Relaxed surfaces of Hf3FeGe3 (C2/m)

Miller indices refer to the conventional cell with roughly a = 10.0 Å, b = 3.9 Å, c = 13.1 Å, beta = 110.3°. A slab's termination, or an adsorbate's site, needn't be the most stable one. Unless it was free, the lattice is the bulk crystal's, which may come from another functional.

A (001) slab (8 Fe, 24 Ge and 24 Hf atoms), relaxed in RPBE:
56
Lattice="7.914 0 0 0 10.0763 0 0 0 25.5239" pbc="T T F"
Ge 0 0.249 7.315
Ge 3.957 0.249 7.315
Ge 1.979 5.287 7.315
Ge 5.936 5.287 7.315
Hf 0 3.17 7.801
Hf 3.957 3.17 7.801
Hf 1.979 8.208 7.801
Hf 5.936 8.208 7.801
Hf 1.979 1.014 9.335
Hf 5.936 1.014 9.335
Hf 0 6.052 9.335
Hf 3.957 6.052 9.335
Ge 1.979 3.932 9.571
Ge 5.936 3.932 9.571
Ge 0 8.97 9.571
Ge 3.957 8.97 9.571
Hf 0 3.115 11.266
Hf 3.957 3.115 11.266
Hf 1.979 8.153 11.266
Hf 5.936 8.153 11.266
Fe 0 0.053 11.726
Fe 3.957 0.053 11.726
Fe 1.979 5.091 11.726
Fe 5.936 5.091 11.726
Ge 1.979 1.168 12.098
Ge 5.936 1.168 12.098
Ge 0 6.207 12.098
Ge 3.957 6.207 12.098
Ge 1.979 3.428 13.426
Ge 5.936 3.428 13.426
Ge 0 8.466 13.426
Ge 3.957 8.466 13.426
Fe 0 4.543 13.797
Fe 3.957 4.543 13.797
Fe 1.979 9.582 13.797
Fe 5.936 9.582 13.797
Hf 0 1.482 14.258
Hf 3.957 1.482 14.258
Hf 1.979 6.52 14.258
Hf 5.936 6.52 14.258
Ge 1.979 0.665 15.953
Ge 5.936 0.665 15.953
Ge 0 5.703 15.953
Ge 3.957 5.703 15.953
Hf 1.979 3.582 16.189
Hf 5.936 3.582 16.189
Hf 0 8.621 16.189
Hf 3.957 8.621 16.189
Hf 0 1.426 17.723
Hf 3.957 1.426 17.723
Hf 1.979 6.464 17.723
Hf 5.936 6.464 17.723
Ge 0 4.347 18.209
Ge 3.957 4.347 18.209
Ge 1.979 9.386 18.209
Ge 5.936 9.386 18.209

A (001) slab with O added as an adsorbate (8 Fe, 24 Ge, 24 Hf and 1 O atoms), relaxed in RPBE with the first 40 atoms held:
57
Lattice="7.914 0 0 0 10.0763 0 0 0 25.5239" pbc="T T F"
Ge 0 0.249 6.065
Ge 3.957 0.249 6.065
Ge 1.979 5.287 6.065
Ge 5.936 5.287 6.065
Hf 0 3.17 6.551
Hf 3.957 3.17 6.551
Hf 1.979 8.208 6.551
Hf 5.936 8.208 6.551
Hf 1.979 1.014 8.085
Hf 5.936 1.014 8.085
Hf 0 6.052 8.085
Hf 3.957 6.052 8.085
Ge 1.979 3.932 8.321
Ge 5.936 3.932 8.321
Ge 0 8.97 8.321
Ge 3.957 8.97 8.321
Hf 0 3.115 10.016
Hf 3.957 3.115 10.016
Hf 1.979 8.153 10.016
Hf 5.936 8.153 10.016
Fe 0 0.053 10.476
Fe 3.957 0.053 10.476
Fe 1.979 5.091 10.476
Fe 5.936 5.091 10.476
Ge 1.979 1.168 10.848
Ge 5.936 1.168 10.848
Ge 0 6.207 10.848
Ge 3.957 6.207 10.848
Ge 1.979 3.428 12.176
Ge 5.936 3.428 12.176
Ge 0 8.466 12.176
Ge 3.957 8.466 12.176
Fe 0 4.543 12.547
Fe 3.957 4.543 12.547
Fe 1.979 9.582 12.547
Fe 5.936 9.582 12.547
Hf 0 1.482 13.008
Hf 3.957 1.482 13.008
Hf 1.979 6.52 13.008
Hf 5.936 6.52 13.008
Ge -0.001 5.545 14.624
Ge 1.981 0.684 14.686
Ge 5.933 0.687 14.689
Ge 3.958 5.737 14.74
Hf 2.035 3.586 14.922
Hf 5.879 3.584 14.925
Hf 3.963 8.643 14.978
Hf 7.91 8.614 15.029
Hf 3.953 1.547 16.43
Hf 0.004 1.404 16.479
Hf 1.869 6.496 16.507
Hf 6.045 6.492 16.51
O 7.913 7.336 16.803
Ge 0.002 4.136 16.937
Ge 3.957 4.402 16.996
Ge 2.086 9.556 16.979
Ge 5.828 9.564 16.985

A (001) slab with CO added as an adsorbate (1 C, 8 Fe, 24 Ge, 24 Hf and 1 O atoms), relaxed in RPBE with the first 40 atoms held:
58
Lattice="7.914 0 0 0 10.0763 0 0 0 25.5239" pbc="T T F"
Ge 0 0.249 6.065
Ge 3.957 0.249 6.065
Ge 1.979 5.287 6.065
Ge 5.936 5.287 6.065
Hf 0 3.17 6.551
Hf 3.957 3.17 6.551
Hf 1.979 8.208 6.551
Hf 5.936 8.208 6.551
Hf 1.979 1.014 8.085
Hf 5.936 1.014 8.085
Hf 0 6.052 8.085
Hf 3.957 6.052 8.085
Ge 1.979 3.932 8.321
Ge 5.936 3.932 8.321
Ge 0 8.97 8.321
Ge 3.957 8.97 8.321
Hf 0 3.115 10.016
Hf 3.957 3.115 10.016
Hf 1.979 8.153 10.016
Hf 5.936 8.153 10.016
Fe 0 0.053 10.476
Fe 3.957 0.053 10.476
Fe 1.979 5.091 10.476
Fe 5.936 5.091 10.476
Ge 1.979 1.168 10.848
Ge 5.936 1.168 10.848
Ge 0 6.207 10.848
Ge 3.957 6.207 10.848
Ge 1.979 3.428 12.176
Ge 5.936 3.428 12.176
Ge 0 8.466 12.176
Ge 3.957 8.466 12.176
Fe 0 4.543 12.547
Fe 3.957 4.543 12.547
Fe 1.979 9.582 12.547
Fe 5.936 9.582 12.547
Hf 0 1.482 13.008
Hf 3.957 1.482 13.008
Hf 1.979 6.52 13.008
Hf 5.936 6.52 13.008
Ge 1.975 0.672 14.692
Ge 5.929 0.685 14.689
Ge 0.002 5.643 14.678
Ge 3.971 5.765 14.761
Hf 2.065 3.583 14.925
Hf 5.895 3.59 14.941
Hf 7.897 8.635 14.934
Hf 3.937 8.654 14.948
Hf 3.946 1.442 16.46
Hf 7.91 1.38 16.485
Hf 1.833 6.452 16.603
Hf 6.075 6.474 16.608
Ge 0.067 4.119 16.868
Ge 5.889 9.461 16.929
Ge 3.986 4.395 16.998
Ge 1.956 9.401 16.95
C 0.177 6.764 17.924
O 7.045 6.919 18.583

A (001) slab with CO added as an adsorbate (1 C, 8 Fe, 24 Ge, 24 Hf and 1 O atoms), relaxed in RPBE with the first 40 atoms held:
58
Lattice="7.914 0 0 0 10.0763 0 0 0 25.5239" pbc="T T F"
Ge 0 0.249 6.065
Ge 3.957 0.249 6.065
Ge 1.979 5.287 6.065
Ge 5.936 5.287 6.065
Hf 0 3.17 6.551
Hf 3.957 3.17 6.551
Hf 1.979 8.208 6.551
Hf 5.936 8.208 6.551
Hf 1.979 1.014 8.085
Hf 5.936 1.014 8.085
Hf 0 6.052 8.085
Hf 3.957 6.052 8.085
Ge 1.979 3.932 8.321
Ge 5.936 3.932 8.321
Ge 0 8.97 8.321
Ge 3.957 8.97 8.321
Hf 0 3.115 10.016
Hf 3.957 3.115 10.016
Hf 1.979 8.153 10.016
Hf 5.936 8.153 10.016
Fe 0 0.053 10.476
Fe 3.957 0.053 10.476
Fe 1.979 5.091 10.476
Fe 5.936 5.091 10.476
Ge 1.979 1.168 10.848
Ge 5.936 1.168 10.848
Ge 0 6.207 10.848
Ge 3.957 6.207 10.848
Ge 1.979 3.428 12.176
Ge 5.936 3.428 12.176
Ge 0 8.466 12.176
Ge 3.957 8.466 12.176
Fe 0 4.543 12.547
Fe 3.957 4.543 12.547
Fe 1.979 9.582 12.547
Fe 5.936 9.582 12.547
Hf 0 1.482 13.008
Hf 3.957 1.482 13.008
Hf 1.979 6.52 13.008
Hf 5.936 6.52 13.008
Ge 1.979 0.666 14.701
Ge 5.936 0.674 14.705
Ge 0.005 5.703 14.717
Ge 3.952 5.703 14.716
Hf 1.978 3.578 14.947
Hf 5.935 3.586 14.933
Hf 3.964 8.628 14.942
Hf 7.907 8.629 14.942
Hf 0.006 1.415 16.483
Hf 3.951 1.415 16.483
Hf 1.978 6.474 16.528
Hf 5.936 6.453 16.48
Ge 3.964 4.313 16.958
Ge 7.907 4.313 16.958
Ge 1.978 9.374 16.961
Ge 5.936 9.387 16.96
C 1.971 6.593 18.787
O 1.967 6.632 19.944

A (001) slab with CO added as an adsorbate (1 C, 8 Fe, 24 Ge, 24 Hf and 1 O atoms), relaxed in RPBE with the first 28 atoms held:
58
Lattice="7.914 0 0 0 10.0763 0 0 0 25.5239" pbc="T T F"
Ge 0 0.249 6.065
Ge 3.957 0.249 6.065
Ge 1.979 5.287 6.065
Ge 5.936 5.287 6.065
Hf 0 3.17 6.551
Hf 3.957 3.17 6.551
Hf 1.979 8.208 6.551
Hf 5.936 8.208 6.551
Hf 1.979 1.014 8.085
Hf 5.936 1.014 8.085
Hf 0 6.052 8.085
Hf 3.957 6.052 8.085
Ge 1.979 3.932 8.321
Ge 5.936 3.932 8.321
Ge 0 8.97 8.321
Ge 3.957 8.97 8.321
Hf 0 3.115 10.016
Hf 3.957 3.115 10.016
Hf 1.979 8.153 10.016
Hf 5.936 8.153 10.016
Fe 0 0.053 10.476
Fe 3.957 0.053 10.476
Fe 1.979 5.091 10.476
Fe 5.936 5.091 10.476
Ge 1.979 1.168 10.848
Ge 5.936 1.168 10.848
Ge 0 6.207 10.848
Ge 3.957 6.207 10.848
Ge 1.985 3.43 12.169
Ge 5.921 3.431 12.178
Ge 0.004 8.457 12.164
Ge 3.96 8.471 12.177
Fe 7.91 4.537 12.532
Fe 5.945 9.57 12.547
Fe 3.951 4.575 12.583
Fe 1.978 9.57 12.551
Hf 0 1.498 12.963
Hf 3.953 1.478 13.005
Hf 2.002 6.516 13.011
Hf 5.927 6.515 12.993
Ge 1.963 0.683 14.683
Ge 5.939 0.692 14.676
Ge 0.004 5.645 14.664
Ge 3.981 5.784 14.786
Hf 2.08 3.593 14.919
Hf 5.889 3.595 14.939
Hf 7.901 8.643 14.921
Hf 3.934 8.666 14.948
Hf 3.949 1.444 16.45
Hf 7.908 1.383 16.485
Hf 1.825 6.456 16.6
Hf 6.095 6.477 16.615
Ge 0.073 4.118 16.858
Ge 1.956 9.41 16.945
Ge 5.89 9.467 16.918
Ge 3.992 4.4 17.008
C 0.179 6.767 17.932
O 7.045 6.925 18.588
